Relaxed point defects in Th3N4 (R-3m)

Each is one defect in a periodic cell, named by the atoms that it adds and removes. Nearby atoms may have rearranged, and its site needn't be the most stable one. Unless it was free, the lattice is the bulk crystal's, which may come from another functional.

N in place of one Th atom (N29Th20, charge -5), loosely relaxed in r2SCAN:
49
Lattice="-7.7473 -6.7093 0 1.9368 -10.064 0 -1.9368 -5.5911 9.156" pbc="T T T"
Th -1.913 -10.186 0.028
Th -5.771 -10.085 0.024
N -5.871 -14.985 0.447
N -3.845 -11.218 1.232
N -1.781 -7.833 1.249
N -3.9 -4.579 1.219
N -0.356 -11.562 1.289
N -5.377 -8.05 1.312
N -0.111 -4.437 1.334
N -5.866 -14.067 1.541
Th -3.899 -15.692 2.97
Th -1.903 -12.315 3.048
Th -7.786 -9.015 3.006
Th 0.022 -8.905 2.984
Th -5.818 -12.339 3.057
Th -3.89 -8.938 3.052
Th -1.93 -5.607 3.082
N -5.836 -16.835 3.512
N -3.813 -13.472 3.644
N -5.829 -10.07 3.635
N -1.894 -10.049 3.618
N -3.875 -6.68 3.678
N -0.057 -6.71 3.747
N -1.941 -3.415 3.749
N -5.846 -19.047 5.438
N -7.699 -15.657 5.415
N -3.941 -15.744 5.356
N -5.812 -12.358 5.48
N -3.873 -8.931 5.52
N -1.89 -12.317 5.577
N -1.951 -5.623 5.608
Th -5.832 -16.824 6.06
Th -3.86 -13.505 6.067
Th -7.734 -13.449 6.142
Th -5.829 -10.099 6.082
Th -1.9 -10.038 6.089
Th -3.934 -6.68 6.122
Th 0.013 -13.458 6.169
N -2.435 -14.578 7.68
N -7.29 -11.049 7.747
N -3.935 -17.863 7.84
N -7.629 -17.881 7.871
N -5.89 -14.61 7.861
N -3.83 -11.256 7.949
N -1.855 -8.314 7.861
Th -5.861 -19.122 9.127
Th -1.952 -12.451 9.075
Th -5.817 -12.317 9.113
Th -3.817 -9.01 9.108

N in place of one Th atom (N29Th20, charge -4, atomic moments summing to 0.7 μB), loosely relaxed in r2SCAN:
49
Lattice="-7.7473 -6.7093 0 1.9368 -10.064 0 -1.9368 -5.5911 9.156" pbc="T T T"
Th -1.951 -10.13 0.014
N -6.256 -14.257 0.892
N -1.971 -7.768 1.132
N -3.883 -11.312 1.202
N -0.155 -4.441 1.19
N -0.357 -11.45 1.272
N -3.803 -4.535 1.261
N -5.446 -8.036 1.409
N -5.324 -14.676 1.725
Th 0.103 -8.976 2.931
Th -1.891 -12.33 3.032
Th -7.737 -9.037 3.008
Th -1.908 -5.609 3.033
Th -3.791 -15.797 3.082
Th -5.767 -12.402 3.059
Th -3.882 -8.969 3.053
N -5.8 -16.91 3.588
N -5.815 -10.179 3.598
N -1.872 -10.046 3.569
N 0.001 -6.756 3.609
N -3.799 -13.502 3.682
N -1.931 -3.402 3.726
N -3.746 -6.757 3.753
N -7.668 -15.668 5.332
N -5.806 -19.084 5.434
N -5.82 -12.406 5.449
N -3.861 -15.803 5.465
N -3.894 -8.971 5.515
N -1.924 -12.314 5.577
N -1.898 -5.608 5.581
Th -3.869 -13.542 6.049
Th -1.859 -10.026 6.033
Th -5.835 -16.864 6.062
Th -7.741 -13.508 6.098
Th 0.023 -13.444 6.132
Th -5.819 -10.159 6.091
Th -3.821 -6.744 6.149
N -7.644 -17.769 7.748
N -1.822 -8.223 7.73
N -2.391 -14.453 7.783
N -7.428 -10.959 7.818
N -3.942 -17.913 7.924
N -5.945 -14.608 7.88
N -4.038 -11.178 7.897
Th -2.194 -12.296 8.906
Th -5.821 -19.05 9.103
Th -7.769 -15.686 9.148
Th -5.909 -12.318 9.146
Th -3.899 -8.947 9.1
